Relaxed surfaces of IrTe2 (P-3m1)

Miller indices refer to the conventional cell with roughly a = 3.9 Å, c = 5.5 Å. A slab's termination, or an adsorbate's site, needn't be the most stable one. Unless it was free, the lattice is the bulk crystal's, which may come from another functional.

A (0001) slab (2 Ir and 4 Te atoms), relaxed in r2SCAN:
6
Lattice="3.9424 0 0 -1.9712 3.4142 0 0 0 22.477" pbc="T T F"
Te 1.971 1.138 7.089
Ir 0 0 8.489
Te 0 2.276 9.86
Te 1.971 1.138 12.617
Ir 0 0 13.988
Te 0 2.276 15.388

A (0001) slab with O added as an adsorbate (6 Ir, 1 O and 12 Te atoms), relaxed in r2SCAN with the first 9 atoms held:
19
Lattice="0 6.8284 0 -5.9135 3.4142 0 0 0 22.477" pbc="T T F"
Te -1.971 1.138 5.839
Te -3.942 4.552 5.839
Te 0 4.552 5.839
Ir 0 0 7.239
Ir -1.971 3.414 7.239
Ir -3.942 6.828 7.239
Te -3.942 2.276 8.61
Te 0 2.276 8.61
Te -1.971 5.69 8.61
Te 0 4.726 11.281
Te -1.884 1.302 11.528
Te -4.03 4.717 11.528
Ir -1.938 3.619 12.791
Ir 0 6.746 12.832
Ir -3.975 7.033 12.791
Te -3.842 2.416 14.217
Te -2.072 5.83 14.217
Te 0 3.034 14.444
O 0 1.137 14.542

A (0001) slab with O added as an adsorbate (6 Ir, 1 O and 12 Te atoms), relaxed in r2SCAN with the first 9 atoms held:
19
Lattice="0 6.8284 0 -5.9135 3.4142 0 0 0 22.477" pbc="T T F"
Te -1.971 1.138 5.839
Te -3.942 4.552 5.839
Te 0 4.552 5.839
Ir 0 0 7.239
Ir -1.971 3.414 7.239
Ir -3.942 6.828 7.239
Te -3.942 2.276 8.61
Te 0 2.276 8.61
Te -1.971 5.69 8.61
Te -1.965 1.142 11.407
Te 0 4.545 11.407
Te -3.949 4.556 11.407
Ir -2.003 3.433 12.809
Ir -3.91 6.847 12.809
Ir 0 6.792 12.809
Te 0 2.276 14.062
Te -3.942 2.276 14.231
Te -1.971 5.69 14.231
O 0 2.276 15.877

A (0001) slab (6 Ir and 12 Te atoms), relaxed in r2SCAN with the first 9 atoms held:
18
Lattice="0 6.8284 0 -5.9135 3.4142 0 0 0 22.477" pbc="T T F"
Te -1.971 1.138 5.839
Te -3.942 4.552 5.839
Te 0 4.552 5.839
Ir 0 0 7.239
Ir -1.971 3.414 7.239
Ir -3.942 6.828 7.239
Te -3.942 2.276 8.61
Te 0 2.276 8.61
Te -1.971 5.69 8.61
Te -1.972 1.142 11.399
Te -3.942 4.556 11.399
Te 0 4.558 11.397
Ir 0 0.003 12.769
Ir -1.969 3.416 12.769
Ir -3.944 6.83 12.769
Te -3.944 2.28 14.173
Te 0 2.278 14.175
Te -1.97 5.694 14.173

A (0001) slab with O2H added as an adsorbate (1 H, 6 Ir, 2 O and 12 Te atoms), relaxed in r2SCAN with the first 9 atoms held:
21
Lattice="0 6.8284 0 -5.9135 3.4142 0 0 0 22.477" pbc="T T F"
Te -1.971 1.138 5.839
Te -3.942 4.552 5.839
Te 0 4.552 5.839
Ir 0 0 7.239
Ir -1.971 3.414 7.239
Ir -3.942 6.828 7.239
Te -3.942 2.276 8.61
Te 0 2.276 8.61
Te -1.971 5.69 8.61
Te -1.967 1.155 11.419
Te -3.944 4.542 11.426
Te -5.901 7.956 11.426
Ir -5.864 3.443 12.841
Ir -3.984 6.855 12.843
Ir -1.963 3.349 12.853
Te -1.968 5.681 13.935
Te -5.901 5.683 14.27
Te -3.946 9.102 14.263
O -1.984 5.587 15.977
O -1.982 6.953 16.451
H -2.908 7.06 16.713
